Relaxed surfaces of AlSiMo6 (Pm-3)

Miller indices refer to the conventional cell with roughly a = 4.9 Å. A slab's termination, or an adsorbate's site, needn't be the most stable one. Unless it was free, the lattice is the bulk crystal's, which may come from another functional.

A (211) slab (4 Al, 24 Mo and 4 Si atoms), relaxed in RPBE:
32
Lattice="7.014 0 0 0 8.5904 0 0 0 21.6745" pbc="T T F"
Mo 2.522 3.694 7.547
Mo 4.582 7.949 7.504
Al 6.913 2.775 7.707
Mo 1.796 0.649 7.825
Mo 5.188 5.015 7.848
Si 0.098 7.118 7.906
Mo 2.774 6.578 8.318
Mo 4.222 2.239 8.38
Mo 6.061 0.683 9.298
Mo 0.95 4.958 9.251
Mo 1.689 2.11 9.797
Mo 5.279 6.399 9.798
Al 3.471 0.024 9.894
Si 3.53 4.313 9.881
Mo 6.178 3.558 10.345
Mo 0.843 7.901 10.391
Mo 4.343 2.169 11.33
Mo 2.664 6.416 11.283
Si 6.991 1.414 11.793
Al 0.036 5.702 11.78
Mo 1.818 3.617 11.877
Mo 5.242 7.918 11.877
Mo 2.557 0.769 12.423
Mo 4.46 5.043 12.376
Mo 6.299 3.488 13.294
Mo 0.733 7.739 13.356
Mo 5.333 0.712 13.826
Mo 1.711 5.078 13.849
Si 3.409 7.199 13.769
Al 3.608 2.952 13.968
Mo 0.985 2.032 14.128
Mo 5.939 6.368 14.171

A (211) slab with CO added as an adsorbate (4 Al, 1 C, 24 Mo, 1 O and 4 Si atoms), relaxed in RPBE with the first 16 atoms held:
34
Lattice="7.014 0 0 0 8.5904 0 0 0 21.6745" pbc="T T F"
Mo 2.522 3.694 6.297
Mo 4.582 7.949 6.254
Al 6.913 2.775 6.457
Mo 1.796 0.649 6.575
Mo 5.188 5.015 6.598
Si 0.098 7.118 6.656
Mo 4.222 2.239 7.13
Mo 2.774 6.578 7.068
Mo 6.061 0.683 8.048
Mo 0.95 4.958 8.001
Mo 1.689 2.11 8.547
Mo 5.279 6.399 8.548
Al 3.471 0.024 8.644
Si 3.53 4.313 8.631
Mo 6.178 3.558 9.095
Mo 0.843 7.901 9.141
Mo 2.658 6.411 10.029
Mo 4.343 2.163 10.074
Si 6.999 1.399 10.529
Al 0.047 5.7 10.546
Mo 1.791 3.585 10.628
Mo 5.235 7.91 10.632
Mo 4.446 5.053 11.119
Mo 2.548 0.755 11.175
Mo 6.254 3.493 12.002
Mo 0.743 7.734 12.108
Si 3.408 7.218 12.544
Mo 5.424 0.745 12.58
Al 3.628 2.941 12.654
Mo 1.711 5.042 12.702
Mo 5.912 6.401 12.93
Mo 0.892 1.982 13
C 1.384 3.838 14.239
O 1.168 2.889 15.013

A (211) slab with CO added as an adsorbate (4 Al, 1 C, 24 Mo, 1 O and 4 Si atoms), relaxed in RPBE with the first 16 atoms held:
34
Lattice="7.014 0 0 0 8.5904 0 0 0 21.6745" pbc="T T F"
Mo 2.522 3.694 6.297
Mo 4.582 7.949 6.254
Al 6.913 2.775 6.457
Mo 1.796 0.649 6.575
Mo 5.188 5.015 6.598
Si 0.098 7.118 6.656
Mo 4.222 2.239 7.13
Mo 2.774 6.578 7.068
Mo 6.061 0.683 8.048
Mo 0.95 4.958 8.001
Mo 1.689 2.11 8.547
Mo 5.279 6.399 8.548
Al 3.471 0.024 8.644
Si 3.53 4.313 8.631
Mo 6.178 3.558 9.095
Mo 0.843 7.901 9.141
Mo 4.348 2.153 10.084
Mo 2.659 6.439 10.062
Al 0.038 5.728 10.534
Si 0.018 1.399 10.554
Mo 1.798 3.597 10.623
Mo 5.25 7.929 10.647
Mo 4.43 5.054 11.095
Mo 2.566 0.735 11.199
Mo 6.243 3.506 11.966
Mo 0.781 7.785 12.113
Si 3.521 7.211 12.543
Mo 5.425 0.729 12.572
Al 3.584 2.891 12.624
Mo 1.762 5.171 12.605
Mo 6.047 6.064 13.047
Mo 0.891 2.22 13.134
C 0.158 4.349 13.811
O 0.585 3.541 14.769

A (201) slab (8 Al, 48 Mo and 8 Si atoms), relaxed in RPBE:
64
Lattice="4.9596 0 0 0 22.1802 0 0 0 23.4521" pbc="T T F"
Si 2.48 1.139 7.588
Mo 2.48 7.594 8.042
Al 0 8.916 8.138
Mo 2.48 18.641 8.096
Al 0 19.976 8.215
Mo 0 0.653 8.365
Mo 0 6.146 8.474
Mo 0 11.713 8.481
Mo 0 17.238 8.458
Mo 1.283 3.283 8.55
Mo 3.677 3.283 8.55
Mo 1.251 14.464 8.562
Mo 3.709 14.464 8.562
Mo 2.48 9.848 8.992
Mo 2.48 20.989 8.966
Si 2.48 5.511 9.502
Si 2.48 16.595 9.542
Mo 2.48 12.192 9.898
Mo 2.48 1.036 10.174
Mo 0 21.616 10.533
Mo 0 5.03 10.598
Mo 1.232 7.791 10.583
Mo 3.728 7.791 10.583
Mo 0 10.514 10.561
Al 0 13.291 10.642
Mo 0 16.137 10.607
Mo 1.237 18.872 10.621
Mo 3.722 18.872 10.621
Al 0 2.188 10.661
Mo 2.48 3.308 11.205
Mo 2.48 14.381 11.181
Si 2.48 10.026 11.706
Si 2.48 21.026 11.747
Mo 2.48 5.564 12.247
Mo 2.48 16.671 12.271
Al 0 6.684 12.791
Mo 1.237 12.18 12.831
Mo 3.722 12.18 12.831
Mo 0 14.915 12.845
Al 0 17.761 12.81
Mo 1.232 1.081 12.87
Mo 3.728 1.081 12.87
Mo 0 3.842 12.854
Mo 0 9.436 12.92
Mo 0 20.538 12.891
Mo 2.48 7.836 13.278
Mo 2.48 18.861 13.554
Si 2.48 14.457 13.91
Si 2.48 3.361 13.95
Mo 2.48 10.064 14.486
Mo 2.48 21.204 14.46
Mo 1.283 5.59 14.902
Mo 3.677 5.59 14.902
Mo 1.251 16.589 14.89
Mo 3.709 16.589 14.89
Mo 0 2.727 14.978
Mo 0 13.814 14.994
Mo 0 19.339 14.971
Mo 0 8.219 15.087
Al 0 11.076 15.237
Al 0 22.136 15.314
Mo 2.48 1.278 15.41
Mo 2.48 12.411 15.356
Si 2.48 7.733 15.864

A (201) slab with CO added as an adsorbate (8 Al, 1 C, 48 Mo, 1 O and 8 Si atoms), relaxed in RPBE with the first 35 atoms held:
66
Lattice="4.9596 0 0 0 22.1802 0 0 0 23.4521" pbc="T T F"
Si 2.48 1.139 6.338
Mo 2.48 7.594 6.792
Mo 2.48 18.641 6.846
Al 0 8.916 6.888
Al 0 19.976 6.965
Mo 0 0.653 7.115
Mo 0 6.146 7.224
Mo 0 11.713 7.231
Mo 0 17.238 7.208
Mo 1.283 3.283 7.3
Mo 3.677 3.283 7.3
Mo 1.251 14.464 7.312
Mo 3.709 14.464 7.312
Mo 2.48 9.848 7.742
Mo 2.48 20.989 7.716
Si 2.48 5.511 8.252
Si 2.48 16.595 8.292
Mo 2.48 12.192 8.648
Mo 2.48 1.036 8.924
Mo 0 5.03 9.348
Mo 1.232 7.791 9.333
Mo 3.728 7.791 9.333
Mo 0 10.514 9.311
Mo 0 21.616 9.283
Al 0 2.188 9.411
Al 0 13.291 9.392
Mo 0 16.137 9.357
Mo 1.237 18.872 9.371
Mo 3.722 18.872 9.371
Mo 2.48 14.381 9.931
Mo 2.48 3.308 9.955
Si 2.48 10.026 10.456
Si 2.48 21.026 10.497
Mo 2.48 5.564 10.997
Mo 2.48 16.671 11.021
Al 0 6.681 11.541
Mo 1.232 1.083 11.62
Mo 3.728 1.083 11.62
Mo 0 3.844 11.606
Mo 1.237 12.19 11.582
Mo 3.723 12.19 11.582
Mo 0 14.935 11.612
Al 0 17.771 11.569
Mo 0 9.428 11.658
Mo 0 20.538 11.651
Mo 2.48 7.836 12.021
Mo 2.48 18.897 12.291
Si 2.48 3.361 12.702
Si 2.48 14.456 12.657
Mo 2.48 10.074 13.237
Mo 2.48 21.214 13.209
Mo 1.285 5.589 13.65
Mo 3.675 5.589 13.65
Mo 0 2.734 13.729
Mo 1.286 16.6 13.673
Mo 3.674 16.6 13.673
Mo 0 19.349 13.735
Mo 0 8.214 13.835
Mo 0 13.786 13.837
Al 0 11.042 13.972
Mo 2.48 12.367 14.114
Al 0 22.146 14.061
Mo 2.48 1.283 14.159
Si 2.48 7.731 14.607
C 0 15.576 15.123
O 0 14.714 16.018

A (201) slab with CO added as an adsorbate (8 Al, 1 C, 48 Mo, 1 O and 8 Si atoms), relaxed in RPBE with the first 35 atoms held:
66
Lattice="4.9596 0 0 0 22.1802 0 0 0 23.4521" pbc="T T F"
Si 2.48 1.139 6.338
Mo 2.48 7.594 6.792
Mo 2.48 18.641 6.846
Al 0 8.916 6.888
Al 0 19.976 6.965
Mo 0 0.653 7.115
Mo 0 6.146 7.224
Mo 0 11.713 7.231
Mo 0 17.238 7.208
Mo 1.283 3.283 7.3
Mo 3.677 3.283 7.3
Mo 1.251 14.464 7.312
Mo 3.709 14.464 7.312
Mo 2.48 9.848 7.742
Mo 2.48 20.989 7.716
Si 2.48 5.511 8.252
Si 2.48 16.595 8.292
Mo 2.48 12.192 8.648
Mo 2.48 1.036 8.924
Mo 0 5.03 9.348
Mo 1.232 7.791 9.333
Mo 3.728 7.791 9.333
Mo 0 10.514 9.311
Mo 0 21.616 9.283
Al 0 2.188 9.411
Al 0 13.291 9.392
Mo 0 16.137 9.357
Mo 1.237 18.872 9.371
Mo 3.722 18.872 9.371
Mo 2.48 14.381 9.931
Mo 2.48 3.308 9.955
Si 2.48 10.026 10.456
Si 2.48 21.026 10.497
Mo 2.48 5.564 10.997
Mo 2.48 16.671 11.021
Al 0 6.683 11.54
Mo 1.232 1.085 11.619
Mo 3.728 1.085 11.619
Mo 0 3.845 11.606
Mo 1.236 12.171 11.571
Mo 3.723 12.171 11.57
Mo 0 14.933 11.618
Al 0 17.749 11.603
Mo 0 9.432 11.663
Mo 0 20.529 11.653
Mo 2.48 7.836 12.024
Mo 2.48 18.879 12.292
Si 2.478 14.431 12.624
Si 2.48 3.364 12.702
Mo 2.48 10.077 13.242
Mo 2.479 21.212 13.196
Mo 0 2.735 13.733
Mo 1.283 5.592 13.65
Mo 3.676 5.592 13.651
Mo 1.317 16.571 13.696
Mo 3.642 16.57 13.697
Mo 4.959 19.367 13.734
Mo 0 8.22 13.833
Mo 4.958 13.808 13.854
Al 4.959 11.071 13.983
Mo 2.48 12.384 14.128
Al 0 22.148 14.063
Mo 2.48 1.284 14.153
Si 2.48 7.733 14.612
C 4.959 15.299 15.147
O 4.958 16.477 15.644

A (100) slab (4 Al, 24 Mo and 4 Si atoms), relaxed in RPBE with the first 14 atoms held:
32
Lattice="7.014 0 0 0 7.014 0 0 0 24.4993" pbc="T T F"
Al 0 0 11
Mo 4.377 0.87 11
Mo 6.144 2.637 11
Al 3.507 3.507 11
Mo 0.87 4.377 11
Mo 2.637 6.144 11
Mo 1.753 1.753 12.25
Mo 5.26 5.26 12.25
Si 3.507 0 13.48
Mo 6.13 0.884 13.48
Mo 4.391 2.623 13.48
Si 0 3.507 13.48
Mo 2.623 4.391 13.48
Mo 0.884 6.13 13.48
Mo 1.753 1.753 7.473
Si 6.976 3.545 8.516
Si 3.545 6.976 8.516
Mo 6.155 0.941 8.639
Mo 4.366 2.566 8.639
Mo 2.566 4.366 8.639
Mo 0.941 6.155 8.639
Mo 5.26 5.26 9.594
Mo 1.753 1.753 9.753
Mo 1.753 1.753 14.803
Mo 5.26 5.26 14.754
Mo 4.448 0.84 15.793
Mo 6.073 2.667 15.793
Mo 0.84 4.448 15.793
Mo 2.667 6.073 15.793
Al 0.075 0.075 16.113
Al 3.432 3.432 16.113
Mo 5.26 5.26 17.048

A (100) slab with CO added as an adsorbate (4 Al, 1 C, 24 Mo, 1 O and 4 Si atoms), relaxed in RPBE with the first 23 atoms held:
34
Lattice="7.014 0 0 0 7.014 0 0 0 24.4993" pbc="T T F"
Mo 5.26 5.26 6.201
Al 0.075 0.075 7.137
Al 3.432 3.432 7.137
Mo 4.448 0.84 7.456
Mo 6.073 2.667 7.456
Mo 0.84 4.448 7.456
Mo 2.667 6.073 7.456
Mo 1.753 1.753 8.446
Mo 5.26 5.26 8.496
Si 3.507 0 9.769
Mo 6.13 0.884 9.769
Mo 4.391 2.623 9.769
Si 0 3.507 9.769
Mo 2.623 4.391 9.769
Mo 0.884 6.13 9.769
Mo 1.753 1.753 11
Mo 5.26 5.26 11
Al 0 0 12.249
Mo 4.377 0.87 12.249
Mo 6.144 2.637 12.249
Al 3.507 3.507 12.249
Mo 0.87 4.377 12.249
Mo 2.637 6.144 12.249
Mo 1.767 1.75 13.494
Mo 5.264 5.262 13.658
Mo 6.183 0.896 14.615
Mo 4.446 2.549 14.607
Mo 0.944 6.153 14.615
Si 6.994 3.525 14.681
Mo 2.597 4.31 14.725
Si 3.528 6.992 14.728
Mo 1.719 1.658 15.832
C 2.845 3.544 16.569
O 2.795 3.031 17.665

A (100) slab with CO added as an adsorbate (4 Al, 1 C, 24 Mo, 1 O and 4 Si atoms), relaxed in RPBE with the first 23 atoms held:
34
Lattice="7.014 0 0 0 7.014 0 0 0 24.4993" pbc="T T F"
Mo 1.753 1.753 6.223
Si 6.976 3.545 7.266
Si 3.545 6.976 7.266
Mo 6.155 0.941 7.389
Mo 4.366 2.566 7.389
Mo 2.566 4.366 7.389
Mo 0.941 6.155 7.389
Mo 5.26 5.26 8.344
Mo 1.753 1.753 8.503
Al 0 0 9.75
Mo 4.377 0.87 9.75
Mo 6.144 2.637 9.75
Al 3.507 3.507 9.75
Mo 0.87 4.377 9.75
Mo 2.637 6.144 9.75
Mo 1.753 1.753 11
Mo 5.26 5.26 11
Si 3.507 0 12.23
Mo 6.13 0.884 12.23
Mo 4.391 2.623 12.23
Si 0 3.507 12.23
Mo 2.623 4.391 12.23
Mo 0.884 6.13 12.23
Mo 5.277 5.266 13.495
Mo 1.754 1.757 13.557
Mo 0.907 4.46 14.538
Mo 4.443 0.835 14.551
Mo 2.675 6.106 14.554
Mo 6.094 2.707 14.669
Al 3.456 3.461 14.808
Al 0.055 0.063 14.856
Mo 5.19 5.351 15.866
C 6.225 3.433 16.535
O 6.136 3.959 17.629
